Relaxed structures: CsMnO6At

One point defect at a time was put into CsMnO6At: Li interstitial; Cu interstitial. The perfect cell has 27 atoms. Its lattice was held, and the atoms relaxed.

CsMnO6At (P312), spin-polarized, relaxed in SOGGA (VASP):
{"group": "P312", "cell": {"a": 5.18, "c": 6.745}, "sites": [["At", "1f", "2/3", "1/3", 0.5], ["Cs", "1a", 0, 0, 0], ["Mn", "1d", "1/3", "2/3", 0.5], ["O", "6l", 0.0205, 0.3945, 0.6641]]}

A neutral Li interstitial in CsMnO6At (P312), 27-atom cell, spin-polarized, relaxed in r2SCAN (VASP):
{"group": "R32", "cell": {"a": 8.981, "c": 20.524}, "sites": [["At", "3b", 0, 0, 0.5], ["At", "6c", 0, 0, 0.1657], ["Cs", "9d", 0, 0.3706, 0], ["Li", "3a", 0, 0, 0], ["Mn", "9e", 0, 0.6657, 0.5], ["O", "18f", 0.0707, 0.8599, 0.1086], ["O", "18f", 0.0744, 0.8603, 0.7794], ["O", "18f", 0.0802, 0.8664, 0.447]]}

A neutral Li interstitial in CsMnO6At (P312), 27-atom cell, spin-polarized, relaxed in PBEsol (VASP):
{"group": "R32", "cell": {"a": 8.994, "c": 20.231}, "sites": [["At", "3b", 0, 0, 0.5], ["At", "6c", 0, 0, 0.166], ["Cs", "9d", 0, 0.368, 0], ["Li", "3a", 0, 0, 0], ["Mn", "9e", 0, 0.6654, 0.5], ["O", "18f", 0.07, 0.8584, 0.1078], ["O", "18f", 0.0743, 0.8585, 0.7785], ["O", "18f", 0.0794, 0.8628, 0.446]]}

A neutral Li interstitial in CsMnO6At (P312), 27-atom cell, spin-polarized, relaxed in SOGGA (VASP):
{"group": "R32", "cell": {"a": 8.972, "c": 20.234}, "sites": [["At", "3b", 0, 0, 0.5], ["At", "6c", 0, 0, 0.1661], ["Cs", "9d", 0, 0.369, 0], ["Li", "3a", 0, 0, 0], ["Mn", "9e", 0, 0.6656, 0.5], ["O", "18f", 0.0704, 0.8587, 0.108], ["O", "18f", 0.0745, 0.8586, 0.7784], ["O", "18f", 0.0792, 0.863, 0.446]]}

A neutral Cu interstitial in CsMnO6At (P312), 27-atom cell, spin-polarized, relaxed in r2SCAN (VASP):
{"group": "R32", "cell": {"a": 8.981, "c": 20.524}, "sites": [["At", "3b", 0, 0, 0.5], ["At", "6c", 0, 0, 0.1642], ["Cs", "9d", 0, 0.3638, 0], ["Cu", "3a", 0, 0, 0], ["Mn", "9e", 0, 0.6658, 0.5], ["O", "18f", 0.0688, 0.8585, 0.1068], ["O", "18f", 0.0741, 0.8613, 0.7804], ["O", "18f", 0.0815, 0.8669, 0.4472]]}

A neutral Cu interstitial in CsMnO6At (P312), 27-atom cell, spin-polarized, relaxed in PBEsol (VASP):
{"group": "R32", "cell": {"a": 8.994, "c": 20.231}, "sites": [["At", "3b", 0, 0, 0.5], ["At", "6c", 0, 0, 0.1641], ["Cs", "9d", 0, 0.3597, 0], ["Cu", "3a", 0, 0, 0], ["Mn", "9e", 0, 0.6654, 0.5], ["O", "18f", 0.0683, 0.857, 0.1058], ["O", "18f", 0.0744, 0.86, 0.7798], ["O", "18f", 0.0814, 0.8636, 0.4464]]}

A neutral Cu interstitial in CsMnO6At (P312), 27-atom cell, spin-polarized, relaxed in SOGGA (VASP):
{"group": "R32", "cell": {"a": 8.972, "c": 20.234}, "sites": [["At", "3b", 0, 0, 0.5], ["At", "6c", 0, 0, 0.1641], ["Cs", "9d", 0, 0.359, 0], ["Cu", "3a", 0, 0, 0], ["Mn", "9e", 0, 0.6654, 0.5], ["O", "18f", 0.0683, 0.857, 0.1058], ["O", "18f", 0.0745, 0.8601, 0.7799], ["O", "18f", 0.0818, 0.864, 0.4465]]}
